Relaxed structures from a DFT study of CH2C(N)CO adsorbed on Cu(111)

They can include metastable forms and reference structures, such as a clean host or a free molecule. Learned potentials proposed many of the starting structures, and made any amorphous part.

A slab (C3Cu64H2NO), relaxed in rev-vdW-DF2 with the first 32 atoms held:
71
Lattice="10.2041 0 0 -5.102 8.837 0 0 0 22.5" pbc="T T F"
Cu 1.276 0.736 6
Cu 3.826 0.736 6
Cu 6.378 0.736 6
Cu 8.929 0.736 6
Cu 0 2.946 6
Cu 2.551 2.946 6
Cu 5.102 2.946 6
Cu 7.653 2.946 6
Cu -1.276 5.155 6
Cu 1.275 5.155 6
Cu 3.826 5.155 6
Cu 6.378 5.155 6
Cu -2.551 7.364 6
Cu 0 7.364 6
Cu 2.551 7.364 6
Cu 5.102 7.364 6
Cu 0 0 8.083
Cu 2.551 0 8.083
Cu 5.102 0 8.083
Cu 7.653 0 8.083
Cu -1.276 2.209 8.083
Cu 1.275 2.209 8.083
Cu 3.826 2.209 8.083
Cu 6.378 2.209 8.083
Cu -2.551 4.418 8.083
Cu 0 4.418 8.083
Cu 2.551 4.418 8.083
Cu 5.102 4.418 8.083
Cu -3.827 6.628 8.083
Cu -1.276 6.628 8.083
Cu 1.276 6.628 8.083
Cu 3.826 6.628 8.083
Cu 2.525 1.489 10.137
Cu 7.619 1.493 10.148
Cu -1.313 3.703 10.136
Cu -2.583 5.902 10.135
Cu -3.843 8.12 10.141
Cu -1.302 8.107 10.131
Cu 1.239 8.119 10.145
Cu 3.804 8.116 10.147
Cu -0.018 1.485 10.151
Cu 5.069 1.512 10.164
Cu 1.259 3.703 10.169
Cu 3.791 3.696 10.204
Cu 6.328 3.694 10.159
Cu -0.001 5.889 10.184
Cu 2.52 5.905 10.17
Cu 5.059 5.905 10.156
Cu 1.224 0.72 12.238
Cu 3.814 0.704 12.177
Cu 6.344 0.754 12.21
Cu 8.884 0.764 12.21
Cu 2.429 2.815 12.206
Cu -0.107 2.957 12.171
Cu 7.617 2.968 12.207
Cu -1.324 5.178 12.211
Cu 6.361 5.184 12.204
Cu -2.579 7.371 12.199
Cu -0.039 7.38 12.209
Cu 5.095 7.428 12.185
Cu 2.51 7.453 12.178
Cu 5.112 2.948 12.332
Cu 3.861 5.307 12.254
Cu 1.196 5.175 12.356
N 2.63 4.636 13.568
C 2.945 3.477 14.118
C 4.493 3.173 14.22
C 2.082 2.379 14.374
H 1.026 2.604 14.552
H 2.484 1.5 14.882
O 5.106 3.137 15.242

A slab (C3Cu64H2NO), relaxed in rev-vdW-DF2 with the first 32 atoms held:
71
Lattice="10.2041 0 0 -5.102 8.837 0 0 0 22.5" pbc="T T F"
Cu 1.276 0.736 6
Cu 3.826 0.736 6
Cu 6.378 0.736 6
Cu 8.929 0.736 6
Cu 0 2.946 6
Cu 2.551 2.946 6
Cu 5.102 2.946 6
Cu 7.653 2.946 6
Cu -1.276 5.155 6
Cu 1.275 5.155 6
Cu 3.826 5.155 6
Cu 6.378 5.155 6
Cu -2.551 7.364 6
Cu 0 7.364 6
Cu 2.551 7.364 6
Cu 5.102 7.364 6
Cu 0 0 8.083
Cu 2.551 0 8.083
Cu 5.102 0 8.083
Cu 7.653 0 8.083
Cu -1.276 2.209 8.083
Cu 1.275 2.209 8.083
Cu 3.826 2.209 8.083
Cu 6.378 2.209 8.083
Cu -2.551 4.418 8.083
Cu 0 4.418 8.083
Cu 2.551 4.418 8.083
Cu 5.102 4.418 8.083
Cu -3.827 6.628 8.083
Cu -1.276 6.628 8.083
Cu 1.276 6.628 8.083
Cu 3.826 6.628 8.083
Cu -0.023 1.483 10.147
Cu 2.523 1.49 10.145
Cu 5.064 1.479 10.128
Cu 7.615 1.493 10.144
Cu 1.254 3.698 10.147
Cu 6.349 3.692 10.132
Cu -0.022 5.909 10.135
Cu 1.238 8.114 10.129
Cu 3.811 8.114 10.142
Cu -1.303 3.694 10.152
Cu 3.801 3.724 10.176
Cu -2.582 5.912 10.161
Cu 2.556 5.903 10.177
Cu 5.093 5.897 10.188
Cu -3.855 8.102 10.186
Cu -1.326 8.11 10.159
Cu 1.246 0.781 12.207
Cu 3.787 0.764 12.201
Cu 6.325 0.752 12.198
Cu 8.87 0.803 12.191
Cu 5.045 2.905 12.168
Cu 7.63 2.937 12.239
Cu -0.019 2.966 12.207
Cu 2.511 2.967 12.209
Cu 6.42 5.031 12.202
Cu -1.256 5.174 12.18
Cu 1.249 5.172 12.2
Cu -0.033 7.385 12.199
Cu 2.454 7.421 12.173
Cu -2.553 7.408 12.321
Cu 4.992 7.504 12.253
Cu 3.779 5.146 12.368
N 4.917 6.146 13.611
C 6.087 5.813 14.124
C -3.073 6.981 14.208
C 6.596 4.502 14.358
H 5.863 3.716 14.562
H 7.56 4.402 14.861
O -2.711 7.519 15.21

A slab (C3Cu64H2NO), relaxed in rev-vdW-DF2 with the first 32 atoms held:
71
Lattice="10.2041 0 0 -5.102 8.837 0 0 0 22.5" pbc="T T F"
Cu 1.276 0.736 6
Cu 3.826 0.736 6
Cu 6.378 0.736 6
Cu 8.929 0.736 6
Cu 0 2.946 6
Cu 2.551 2.946 6
Cu 5.102 2.946 6
Cu 7.653 2.946 6
Cu -1.276 5.155 6
Cu 1.275 5.155 6
Cu 3.826 5.155 6
Cu 6.378 5.155 6
Cu -2.551 7.364 6
Cu 0 7.364 6
Cu 2.551 7.364 6
Cu 5.102 7.364 6
Cu 0 0 8.083
Cu 2.551 0 8.083
Cu 5.102 0 8.083
Cu 7.653 0 8.083
Cu -1.276 2.209 8.083
Cu 1.275 2.209 8.083
Cu 3.826 2.209 8.083
Cu 6.378 2.209 8.083
Cu -2.551 4.418 8.083
Cu 0 4.418 8.083
Cu 2.551 4.418 8.083
Cu 5.102 4.418 8.083
Cu -3.827 6.628 8.083
Cu -1.276 6.628 8.083
Cu 1.276 6.628 8.083
Cu 3.826 6.628 8.083
Cu -0.036 1.503 10.136
Cu 2.532 1.482 10.139
Cu 7.624 1.498 10.125
Cu -1.296 3.709 10.132
Cu 1.25 3.712 10.132
Cu -2.579 5.897 10.148
Cu 2.528 5.897 10.141
Cu 5.072 5.898 10.147
Cu -3.852 8.118 10.142
Cu 3.799 8.12 10.14
Cu 5.082 1.484 10.207
Cu 3.826 3.674 10.176
Cu 6.332 3.681 10.181
Cu -0.027 5.947 10.195
Cu -1.295 8.107 10.168
Cu 1.238 8.117 10.159
Cu 3.6 0.723 12.218
Cu 1.171 0.761 12.186
Cu 6.53 0.752 12.191
Cu 8.933 0.766 12.216
Cu -0.025 2.989 12.202
Cu 2.488 2.98 12.181
Cu 7.667 3.01 12.183
Cu -1.301 5.182 12.205
Cu 1.245 5.179 12.216
Cu 3.794 5.167 12.212
Cu 6.341 5.176 12.211
Cu -2.648 7.332 12.185
Cu 2.556 7.339 12.187
Cu 5.063 7.369 12.207
Cu 5.091 2.991 12.382
Cu -0.017 7.376 12.38
N 4.758 0.007 13.614
C 5.467 0.977 14.138
C 6.992 0.689 14.203
C 5.084 2.351 14.375
H 4.036 2.464 14.681
H 5.78 2.939 14.984
O 7.713 0.416 15.102

A slab (C3Cu64H2NO), relaxed in rev-vdW-DF2 with the first 32 atoms held:
71
Lattice="10.2041 0 0 -5.102 8.837 0 0 0 22.5" pbc="T T F"
Cu 1.276 0.736 6
Cu 3.826 0.736 6
Cu 6.378 0.736 6
Cu 8.929 0.736 6
Cu 0 2.946 6
Cu 2.551 2.946 6
Cu 5.102 2.946 6
Cu 7.653 2.946 6
Cu -1.276 5.155 6
Cu 1.275 5.155 6
Cu 3.826 5.155 6
Cu 6.378 5.155 6
Cu -2.551 7.364 6
Cu 0 7.364 6
Cu 2.551 7.364 6
Cu 5.102 7.364 6
Cu 0 0 8.083
Cu 2.551 0 8.083
Cu 5.102 0 8.083
Cu 7.653 0 8.083
Cu -1.276 2.209 8.083
Cu 1.275 2.209 8.083
Cu 3.826 2.209 8.083
Cu 6.378 2.209 8.083
Cu -2.551 4.418 8.083
Cu 0 4.418 8.083
Cu 2.551 4.418 8.083
Cu 5.102 4.418 8.083
Cu -3.827 6.628 8.083
Cu -1.276 6.628 8.083
Cu 1.276 6.628 8.083
Cu 3.826 6.628 8.083
Cu 5.061 1.481 10.129
Cu 7.628 1.489 10.135
Cu 1.252 3.7 10.137
Cu 3.793 3.691 10.127
Cu 6.351 3.685 10.141
Cu -2.579 5.906 10.146
Cu -0.021 5.908 10.148
Cu 5.075 5.907 10.141
Cu -1.304 8.113 10.146
Cu -0.019 1.48 10.171
Cu 2.503 1.475 10.16
Cu -1.302 3.696 10.151
Cu 2.535 5.93 10.177
Cu -3.868 8.118 10.185
Cu 1.278 8.101 10.181
Cu 3.8 8.134 10.189
Cu 3.796 0.748 12.205
Cu 6.281 0.769 12.166
Cu 8.816 0.891 12.207
Cu -0.009 3.014 12.184
Cu 2.518 2.967 12.198
Cu 5.054 2.955 12.198
Cu 7.604 2.993 12.237
Cu 3.787 5.098 12.182
Cu 6.368 5.13 12.193
Cu -1.302 5.186 12.21
Cu 1.237 5.18 12.201
Cu 5.113 7.258 12.235
Cu -2.57 7.371 12.21
Cu -0.037 7.38 12.213
Cu 1.286 0.77 12.331
Cu 2.489 7.374 12.376
N 3.915 7.872 13.622
C 9.333 0.208 14.129
C 0.678 0.51 14.222
C 8.479 1.324 14.357
H 7.424 1.107 14.555
H 8.892 2.202 14.859
O 1.306 0.545 15.233

A slab (C3Cu64H2NO), relaxed in rev-vdW-DF2 with the first 32 atoms held:
71
Lattice="10.2041 0 0 -5.102 8.837 0 0 0 22.5" pbc="T T F"
Cu 1.276 0.736 6
Cu 3.826 0.736 6
Cu 6.378 0.736 6
Cu 8.929 0.736 6
Cu 0 2.946 6
Cu 2.551 2.946 6
Cu 5.102 2.946 6
Cu 7.653 2.946 6
Cu -1.276 5.155 6
Cu 1.275 5.155 6
Cu 3.826 5.155 6
Cu 6.378 5.155 6
Cu -2.551 7.364 6
Cu 0 7.364 6
Cu 2.551 7.364 6
Cu 5.102 7.364 6
Cu 0 0 8.083
Cu 2.551 0 8.083
Cu 5.102 0 8.083
Cu 7.653 0 8.083
Cu -1.276 2.209 8.083
Cu 1.275 2.209 8.083
Cu 3.826 2.209 8.083
Cu 6.378 2.209 8.083
Cu -2.551 4.418 8.083
Cu 0 4.418 8.083
Cu 2.551 4.418 8.083
Cu 5.102 4.418 8.083
Cu -3.827 6.628 8.083
Cu -1.276 6.628 8.083
Cu 1.276 6.628 8.083
Cu 3.826 6.628 8.083
Cu 2.519 1.486 10.14
Cu 5.08 1.486 10.143
Cu -1.294 3.702 10.145
Cu 1.244 3.695 10.138
Cu 3.788 3.694 10.13
Cu 6.353 3.692 10.142
Cu 2.519 5.908 10.147
Cu 5.073 5.906 10.14
Cu -3.847 8.121 10.144
Cu 3.801 8.128 10.146
Cu -0.059 1.474 10.2
Cu 7.641 1.482 10.154
Cu -2.574 5.909 10.153
Cu -0.029 5.924 10.177
Cu -1.28 8.106 10.172
Cu 1.242 8.11 10.157
Cu 1.248 0.757 12.211
Cu 3.771 0.764 12.207
Cu 6.29 0.833 12.185
Cu -0.028 2.972 12.209
Cu 2.512 2.963 12.206
Cu 5.048 2.99 12.189
Cu 7.627 3.009 12.186
Cu 1.233 5.146 12.204
Cu -1.317 5.17 12.208
Cu 3.803 5.151 12.187
Cu 6.344 5.175 12.213
Cu 2.542 7.298 12.177
Cu -2.589 7.384 12.206
Cu 5.103 7.371 12.176
Cu 8.943 0.796 12.417
Cu -0.052 7.367 12.397
N 2.419 8.793 13.396
C 0.444 7.661 14.343
C 1.791 8.426 14.553
O -0.245 7.272 15.239
C 2.199 8.63 15.829
H 8.243 0.299 16.034
H 1.584 8.284 16.658
